Relaxed surfaces of Ag2CdGeS4 (P-42m)

Miller indices refer to the conventional cell with roughly a = 5.6 Å, c = 5.9 Å. A slab's termination, or an adsorbate's site, needn't be the most stable one. Unless it was free, the lattice is the bulk crystal's, which may come from another functional.

A (001) slab (6 Ag, 3 Cd, 3 Ge and 12 S atoms), relaxed in r2SCAN:
24
Lattice="5.5762 0 0 0 5.5762 0 0 0 32.1898" pbc="T T F"
Ag 0 2.788 8.367
S 3.778 1.355 8.778
S 1.798 4.221 8.778
Cd 0 0 10.075
Ge 2.788 2.788 10.207
S 1.442 1.571 11.528
S 4.134 4.005 11.528
Ag 2.788 0 12.989
Ag 0 2.788 13.285
S 3.996 1.472 14.742
S 1.58 4.104 14.742
Cd 0 0 16.095
Ge 2.788 2.788 16.095
S 1.472 1.58 17.448
S 4.104 3.996 17.448
Ag 2.788 0 18.905
Ag 0 2.788 19.201
S 4.005 1.442 20.662
S 1.571 4.134 20.662
Ge 2.788 2.788 21.983
Cd 0 0 22.115
S 1.355 1.798 23.412
S 4.221 3.778 23.412
Ag 2.788 0 23.823

A (001) slab (6 Ag, 3 Cd, 3 Ge and 12 S atoms), relaxed in r2SCAN with the first 12 atoms held:
24
Lattice="5.5762 0 0 0 5.5762 0 0 0 30.5787" pbc="T T F"
Ag 2.788 0 11.519
Ag 0 2.788 11.519
S 4.051 1.525 13.13
S 1.525 4.051 13.13
Cd 0 0 14.484
Ge 2.788 2.788 14.484
S 1.525 1.525 15.838
S 4.051 4.051 15.838
Ag 2.788 0 17.449
Ag 0 2.788 17.449
S 4.051 1.525 19.06
S 1.525 4.051 19.06
S 4.006 1.57 7.292
S 1.57 4.006 7.292
Cd 0 0 8.446
Ge 2.788 2.788 8.627
S 1.497 1.497 10.014
S 4.079 4.079 10.014
Cd 0 0 20.416
Ge 2.788 2.788 20.4
S 1.521 1.521 21.851
S 4.055 4.055 21.851
Ag 2.788 0 23.255
Ag 0 2.788 23.255
